Relaxed crystal structures

CaBeB (P63/mmc), relaxed in r2SCAN:
{"group": "P6_3/mmc", "cell": {"a": 3.503, "c": 8.403}, "sites": [["Ca", "2a", 0, 0, 0], ["Be", "2c", "1/3", "2/3", 0.25], ["B", "2d", "1/3", "2/3", 0.75]]}
